Relaxed structures: R3m InSe(0001) on I-42d AgInS2(101)

8 cells of InSe(0001) on 3 of AgInS2(101), with [10-10] along [11-1]; the film is strained by +1.3% and −1.6% in the plane and +0.2% along its normal. The learned potential PET-MAD placed the film on the substrate, for up to three pairs of terminations. DFT then relaxed up to 6 Å on each side of the interface, with the rest of the substrate held and the rest of the film rigid, and the same atoms of each slab alone.

The interface (30 Ag, 78 In, 60 S and 48 Se atoms), relaxed in r2SCAN+rVV10:
216
Lattice="-2.9384 6.3365 0 -14.6922 -6.3365 0 0 0 64" pbc="T T F"
S -13.349 -1.497 7.174
S -7.472 -1.497 7.174
S -4.534 4.84 7.174
S -10.28 -3.894 8.079
S -7.342 2.443 8.079
S -1.465 2.443 8.079
In -14.315 0.31 8.376
In -8.438 0.31 8.376
In -2.561 0.31 8.376
In -11.744 -2.103 8.892
In -5.867 -2.103 8.892
In -2.928 4.234 8.892
S -16.319 -0.097 9.686
S -10.443 -0.097 9.686
S -4.566 -0.097 9.686
Ag -14.894 -4.383 10.196
Ag -11.955 1.953 10.196
Ag -6.078 1.953 10.196
S -13.129 -2.657 10.907
S -7.253 -2.657 10.907
S -4.314 3.679 10.907
Ag -14.672 -0.746 11.526
Ag -8.795 -0.746 11.526
Ag -2.918 -0.746 11.526
S -13.223 1.237 12.279
S -7.346 1.237 12.279
S -1.469 1.237 12.279
In -11.754 -3.202 12.876
In -8.815 3.134 12.876
In -2.938 3.134 12.876
S -16.221 -1.277 13.527
S -10.345 -1.277 13.527
S -4.468 -1.277 13.527
In -14.692 -5.689 14.178
In -11.754 0.648 14.178
In -5.877 0.647 14.178
S -13.223 -3.792 14.775
S -10.284 2.544 14.775
S -4.408 2.544 14.775
Ag -14.692 -1.839 15.479
Ag -8.815 -1.839 15.479
Ag -5.877 4.497 15.479
S -13.163 0.085 16.13
S -7.286 0.085 16.13
S -1.409 0.085 16.13
Ag -11.754 -4.326 16.781
Ag -8.815 2.01 16.781
Ag -2.938 2.01 16.781
S -16.161 -2.374 17.485
S -10.284 -2.374 17.485
S -7.346 3.963 17.485
In -11.754 -0.477 18.083
In -5.877 -0.477 18.083
In -2.938 5.86 18.083
S -13.283 -4.889 18.734
S -10.345 1.448 18.734
S -4.468 1.448 18.734
In -14.692 -2.964 19.385
In -8.815 -2.964 19.385
In -5.877 3.373 19.385
S -13.223 -1.067 19.982
S -7.346 -1.067 19.982
S -4.408 5.27 19.982
Ag -14.692 0.886 20.686
Ag -8.815 0.886 20.686
Ag -2.938 0.886 20.686
S -10.224 -3.526 21.337
S -7.286 2.811 21.337
S -1.409 2.811 21.337
Ag -11.754 -1.601 21.988
Ag -5.877 -1.601 21.988
Ag -2.938 4.735 21.988
S -16.161 0.352 22.692
S -10.284 0.352 22.692
S -4.408 0.352 22.692
In -14.692 -4.088 23.29
In -11.754 2.248 23.29
In -5.877 2.248 23.29
S -13.283 -2.163 23.941
S -7.406 -2.163 23.941
S -4.468 4.173 23.941
In -14.692 -0.238 24.591
In -8.815 -0.238 24.591
In -2.938 -0.238 24.591
S -13.223 1.658 25.189
S -7.346 1.659 25.189
S -1.469 1.658 25.189
Ag -11.754 -2.725 25.893
Ag -8.815 3.611 25.893
Ag -2.938 3.611 25.893
S -16.101 -0.801 26.544
S -10.224 -0.801 26.544
S -4.348 -0.8 26.544
Ag -11.647 1.198 27.144
Ag -14.686 -5.223 27.196
Ag -5.804 1.172 27.167
S -13.247 -3.232 27.874
S -4.394 3.143 27.922
S -10.259 3.153 27.928
In -14.711 -1.357 28.502
In -8.824 -1.324 28.511
In -5.918 4.986 28.529
S -13.333 0.631 28.993
S -1.583 0.612 29.119
S -7.461 0.668 29.058
In -11.808 -3.812 29.806
In -8.892 2.533 29.914
In -2.983 2.541 29.883
S -16.225 -1.813 30.428
S -10.39 -1.822 30.38
S -4.547 -1.778 30.427
Ag -11.519 0.514 30.604
Ag -14.402 -5.787 30.685
Ag -5.634 0.626 30.665
Ag -8.797 -3.088 31.632
Ag -14.55 -3.007 31.654
Ag -5.756 3.465 31.674
S -12.721 -4.508 31.929
S -9.916 1.756 31.964
S -4.002 1.881 31.971
Se -12.741 1.918 34.547
Se -5.408 5.05 34.519
Se -13.129 -2.039 34.568
Se -9.432 -0.505 34.568
Se -16.431 0.252 34.65
Se -5.799 1.082 34.637
Se -2.035 2.69 34.59
Se -9.045 3.505 34.632
In -12.119 -4.16 35.821
In -11.74 -0.187 35.836
In -4.384 2.969 35.82
In -8.438 -2.576 35.873
In -15.398 -1.811 35.92
In -4.74 -0.993 35.891
In -1.112 0.565 35.868
In -8.104 1.369 35.879
In -12.106 -4.15 38.633
In -11.739 -0.188 38.647
In -4.391 2.981 38.635
In -8.434 -2.571 38.658
In -15.407 -1.777 38.681
In -4.752 -0.979 38.669
In -1.095 0.597 38.659
In -8.071 1.39 38.659
Se -13.104 -2.056 39.925
Se -9.431 -0.471 39.925
Se -16.41 0.321 39.925
Se -5.758 1.113 39.925
Se -12.736 1.905 39.925
Se -2.085 2.697 39.925
Se -9.063 3.489 39.925
Se -5.39 5.073 39.925
Se -14.456 -3.91 43.037
Se -10.783 -2.326 43.037
Se -7.11 -0.742 43.037
Se -14.089 0.05 43.037
Se -3.437 0.842 43.037
Se -10.416 1.634 43.037
Se -6.743 3.218 43.037
Se -3.07 4.802 43.037
In -13.091 -2.046 44.309
In -9.418 -0.462 44.309
In -16.397 0.33 44.309
In -5.745 1.122 44.309
In -12.724 1.914 44.309
In -2.072 2.706 44.309
In -9.051 3.498 44.309
In -5.378 5.083 44.309
In -13.087 -2.04 47.096
In -9.414 -0.456 47.096
In -16.393 0.336 47.096
In -5.741 1.128 47.096
In -12.72 1.92 47.096
In -2.068 2.712 47.096
In -9.046 3.504 47.096
In -5.373 5.088 47.096
Se -14.451 -3.904 48.371
Se -10.778 -2.32 48.371
Se -7.105 -0.735 48.371
Se -14.083 0.057 48.371
Se -3.431 0.849 48.371
Se -10.41 1.641 48.371
Se -6.737 3.225 48.371
Se -3.064 4.809 48.371
Se -12.13 -4.174 51.483
Se -8.457 -2.59 51.483
Se -15.436 -1.798 51.483
Se -4.784 -1.006 51.483
Se -11.762 -0.214 51.483
Se -1.111 0.578 51.483
Se -8.089 1.37 51.483
Se -4.416 2.954 51.483
In -14.438 -3.894 52.755
In -10.765 -2.31 52.755
In -7.092 -0.726 52.755
In -14.071 0.066 52.755
In -3.419 0.858 52.755
In -10.398 1.65 52.755
In -6.724 3.234 52.755
In -3.051 4.819 52.755
In -14.447 -3.895 55.55
In -10.774 -2.311 55.55
In -7.101 -0.727 55.55
In -14.08 0.065 55.55
In -3.428 0.857 55.55
In -10.407 1.649 55.55
In -6.734 3.233 55.55
In -3.061 4.817 55.55
Se -12.139 -4.175 56.826
Se -8.466 -2.591 56.826
Se -15.445 -1.799 56.826
Se -4.793 -1.007 56.826
Se -11.771 -0.215 56.826
Se -1.12 0.577 56.826
Se -8.098 1.369 56.826
Se -4.425 2.954 56.826

The strained slab of R3m InSe(0001) alone (48 In and 48 Se atoms), relaxed in r2SCAN+rVV10:
96
Lattice="-2.9384 6.3365 0 -14.6922 -6.3365 0 0 0 35.84" pbc="T T F"
Se -13.099 -2.058 6.8
Se -9.426 -0.474 6.8
Se -16.405 0.318 6.8
Se -5.753 1.11 6.8
Se -12.732 1.902 6.8
Se -2.08 2.694 6.8
Se -9.059 3.486 6.8
Se -5.386 5.071 6.8
In -12.102 -4.155 8.074
In -8.429 -2.571 8.074
In -15.408 -1.779 8.074
In -4.756 -0.987 8.074
In -11.735 -0.195 8.074
In -1.083 0.597 8.074
In -8.062 1.389 8.074
In -4.388 2.973 8.074
In -12.106 -4.151 10.867
In -8.433 -2.567 10.867
In -15.412 -1.775 10.867
In -4.76 -0.983 10.867
In -11.739 -0.191 10.867
In -1.087 0.601 10.867
In -8.065 1.393 10.867
In -4.392 2.977 10.867
Se -13.104 -2.056 12.138
Se -9.431 -0.471 12.138
Se -16.41 0.321 12.138
Se -5.758 1.113 12.138
Se -12.736 1.905 12.138
Se -2.085 2.697 12.138
Se -9.063 3.489 12.138
Se -5.39 5.073 12.138
Se -14.456 -3.91 15.25
Se -10.783 -2.326 15.25
Se -7.11 -0.742 15.25
Se -14.089 0.05 15.25
Se -3.437 0.842 15.25
Se -10.416 1.634 15.25
Se -6.743 3.218 15.25
Se -3.07 4.802 15.25
In -13.091 -2.046 16.522
In -9.418 -0.462 16.522
In -16.397 0.33 16.522
In -5.745 1.122 16.522
In -12.724 1.914 16.522
In -2.072 2.706 16.522
In -9.051 3.498 16.522
In -5.378 5.083 16.522
In -13.087 -2.04 19.31
In -9.414 -0.456 19.31
In -16.393 0.336 19.31
In -5.741 1.128 19.31
In -12.72 1.92 19.31
In -2.068 2.712 19.31
In -9.046 3.504 19.31
In -5.373 5.088 19.31
Se -14.451 -3.904 20.584
Se -10.778 -2.32 20.584
Se -7.105 -0.735 20.584
Se -14.083 0.057 20.584
Se -3.431 0.849 20.584
Se -10.41 1.641 20.584
Se -6.737 3.225 20.584
Se -3.064 4.809 20.584
Se -12.13 -4.174 23.697
Se -8.457 -2.59 23.697
Se -15.436 -1.798 23.697
Se -4.784 -1.006 23.697
Se -11.762 -0.214 23.697
Se -1.111 0.578 23.697
Se -8.089 1.37 23.697
Se -4.416 2.954 23.697
In -14.438 -3.894 24.969
In -10.765 -2.31 24.969
In -7.092 -0.726 24.969
In -14.071 0.066 24.969
In -3.419 0.858 24.969
In -10.398 1.65 24.969
In -6.724 3.234 24.969
In -3.051 4.819 24.969
In -14.447 -3.895 27.763
In -10.774 -2.311 27.763
In -7.101 -0.727 27.763
In -14.08 0.065 27.763
In -3.428 0.857 27.763
In -10.407 1.649 27.763
In -6.734 3.233 27.763
In -3.061 4.817 27.763
Se -12.139 -4.175 29.04
Se -8.466 -2.591 29.04
Se -15.445 -1.799 29.04
Se -4.793 -1.007 29.04
Se -11.771 -0.215 29.04
Se -1.12 0.577 29.04
Se -8.098 1.369 29.04
Se -4.425 2.954 29.04

The interface (30 Ag, 78 In, 60 S and 48 Se atoms), relaxed in r2SCAN+rVV10:
216
Lattice="-2.9384 6.3365 0 -14.6922 -6.3365 0 0 0 64" pbc="T T F"
S -12.835 -5.317 7.106
S -9.897 1.02 7.106
S -4.02 1.02 7.106
Ag -11.648 -0.435 7.721
Ag -5.771 -0.435 7.721
Ag -2.833 5.902 7.721
Ag -14.401 -3.975 8.459
Ag -11.463 2.361 8.459
Ag -5.586 2.361 8.459
S -13.365 -1.616 8.838
S -7.488 -1.616 8.838
S -4.55 4.72 8.838
In -14.777 0.431 9.246
In -8.9 0.431 9.246
In -3.024 0.431 9.246
S -10.401 -4.023 10.048
S -7.462 2.314 10.048
S -1.586 2.314 10.048
In -11.753 -2.047 10.694
In -5.876 -2.047 10.694
In -2.938 4.29 10.694
S -16.141 -0.168 11.258
S -10.264 -0.168 11.258
S -4.387 -0.168 11.258
Ag -14.692 -4.565 11.975
Ag -11.754 1.772 11.975
Ag -5.877 1.772 11.975
S -13.163 -2.64 12.626
S -7.286 -2.64 12.626
S -4.348 3.696 12.626
Ag -14.692 -0.715 13.276
Ag -8.815 -0.715 13.276
Ag -2.938 -0.715 13.276
S -13.223 1.237 13.98
S -7.346 1.237 13.98
S -1.469 1.237 13.98
In -11.754 -3.202 14.578
In -8.815 3.134 14.578
In -2.938 3.134 14.578
S -16.221 -1.277 15.229
S -10.345 -1.277 15.229
S -4.468 -1.277 15.229
In -14.692 -5.689 15.88
In -11.754 0.648 15.88
In -5.877 0.647 15.88
S -13.223 -3.792 16.477
S -10.284 2.544 16.477
S -4.408 2.544 16.477
Ag -14.692 -1.839 17.181
Ag -8.815 -1.839 17.181
Ag -5.877 4.497 17.181
S -13.163 0.085 17.832
S -7.286 0.085 17.832
S -1.409 0.085 17.832
Ag -11.754 -4.326 18.483
Ag -8.815 2.01 18.483
Ag -2.938 2.01 18.483
S -16.161 -2.374 19.187
S -10.284 -2.374 19.187
S -7.346 3.963 19.187
In -11.754 -0.477 19.785
In -5.877 -0.477 19.785
In -2.938 5.86 19.785
S -13.283 -4.889 20.436
S -10.345 1.448 20.436
S -4.468 1.448 20.436
In -14.692 -2.964 21.087
In -8.815 -2.964 21.087
In -5.877 3.373 21.087
S -13.223 -1.067 21.684
S -7.346 -1.067 21.684
S -4.408 5.27 21.684
Ag -14.692 0.886 22.388
Ag -8.815 0.886 22.388
Ag -2.938 0.886 22.388
S -10.224 -3.526 23.039
S -7.286 2.811 23.039
S -1.409 2.811 23.039
Ag -11.754 -1.601 23.69
Ag -5.877 -1.601 23.69
Ag -2.938 4.735 23.69
S -16.161 0.352 24.394
S -10.284 0.352 24.394
S -4.408 0.352 24.394
In -14.692 -4.088 24.992
In -11.754 2.248 24.992
In -5.877 2.248 24.992
S -13.283 -2.163 25.642
S -7.406 -2.163 25.642
S -4.468 4.173 25.642
In -14.692 -0.238 26.293
In -8.815 -0.238 26.293
In -2.938 -0.238 26.293
S -13.234 1.668 26.899
S -7.362 1.667 26.9
S -1.497 1.678 26.882
Ag -11.766 -2.682 27.653
Ag -8.86 3.635 27.669
Ag -2.981 3.647 27.663
S -16.088 -0.798 28.233
S -4.303 -0.817 28.247
S -10.194 -0.785 28.259
Ag -14.918 -5.44 28.933
Ag -6.113 0.828 28.966
Ag -11.947 0.929 28.984
S -13.425 -3.368 29.471
S -4.585 2.899 29.49
S -10.444 2.986 29.562
In -14.71 -1.346 30.243
In -5.801 4.971 30.217
In -8.816 -1.319 30.278
In -11.457 -3.78 30.824
In -2.593 2.506 30.822
In -8.483 2.61 30.954
S -13.258 0.442 31.082
S -1.417 0.418 31.089
S -7.361 0.476 31.125
S -16.382 -1.919 31.906
S -10.48 -1.927 31.939
S -4.529 -1.81 31.918
Se -5.208 0.638 34.633
Se -12.195 1.428 34.64
Se -4.82 4.571 34.63
Se -12.584 -2.548 34.658
Se -8.848 -0.947 34.699
Se -15.853 -0.128 34.687
Se -1.548 2.182 34.685
Se -8.554 2.951 34.71
In -14.887 -2.26 35.925
In -4.202 -1.472 35.881
In -11.194 -0.671 35.906
In -0.543 0.092 35.943
In -3.855 2.482 35.946
In -11.548 -4.618 35.953
In -7.917 -3.072 35.965
In -7.484 0.888 35.972
In -11.553 -4.632 38.731
In -7.887 -3.054 38.736
In -14.865 -2.261 38.716
In -4.21 -1.469 38.696
In -11.192 -0.678 38.707
In -0.538 0.112 38.724
In -7.51 0.909 38.739
In -3.845 2.493 38.727
Se -12.555 -2.541 39.99
Se -8.882 -0.957 39.99
Se -15.86 -0.165 39.99
Se -5.209 0.627 39.99
Se -12.188 1.42 39.99
Se -1.536 2.212 39.99
Se -8.514 3.004 39.99
Se -4.841 4.588 39.99
Se -13.907 -4.396 43.103
Se -10.234 -2.811 43.103
Se -6.561 -1.227 43.103
Se -13.54 -0.435 43.103
Se -2.888 0.357 43.103
Se -9.867 1.149 43.103
Se -6.194 2.733 43.103
Se -2.52 4.317 43.103
In -12.542 -2.531 44.375
In -8.869 -0.947 44.375
In -15.848 -0.155 44.375
In -5.196 0.637 44.375
In -12.175 1.429 44.375
In -1.523 2.221 44.375
In -8.502 3.013 44.375
In -4.829 4.597 44.375
In -12.538 -2.525 47.162
In -8.865 -0.941 47.162
In -15.843 -0.149 47.162
In -5.192 0.643 47.162
In -12.171 1.435 47.162
In -1.519 2.227 47.162
In -8.498 3.019 47.162
In -4.824 4.603 47.162
Se -13.902 -4.389 48.437
Se -10.229 -2.805 48.437
Se -6.556 -1.221 48.437
Se -13.534 -0.429 48.437
Se -2.882 0.363 48.437
Se -9.861 1.156 48.437
Se -6.188 2.74 48.437
Se -2.515 4.324 48.437
Se -11.581 -4.66 51.549
Se -7.908 -3.075 51.549
Se -14.886 -2.283 51.549
Se -4.235 -1.491 51.549
Se -11.213 -0.699 51.549
Se -0.562 0.093 51.549
Se -7.54 0.885 51.549
Se -3.867 2.469 51.549
In -13.889 -4.379 52.821
In -10.216 -2.795 52.821
In -6.543 -1.211 52.821
In -13.521 -0.419 52.821
In -2.87 0.373 52.821
In -9.848 1.165 52.821
In -6.175 2.749 52.821
In -2.502 4.333 52.821
In -13.898 -4.38 55.616
In -10.225 -2.796 55.616
In -6.552 -1.212 55.616
In -13.531 -0.42 55.616
In -2.879 0.372 55.616
In -9.857 1.164 55.616
In -6.184 2.748 55.616
In -2.511 4.332 55.616
Se -11.59 -4.66 56.892
Se -7.917 -3.076 56.892
Se -14.896 -2.284 56.892
Se -4.244 -1.492 56.892
Se -11.222 -0.7 56.892
Se -0.571 0.092 56.892
Se -7.549 0.884 56.892
Se -3.876 2.468 56.892
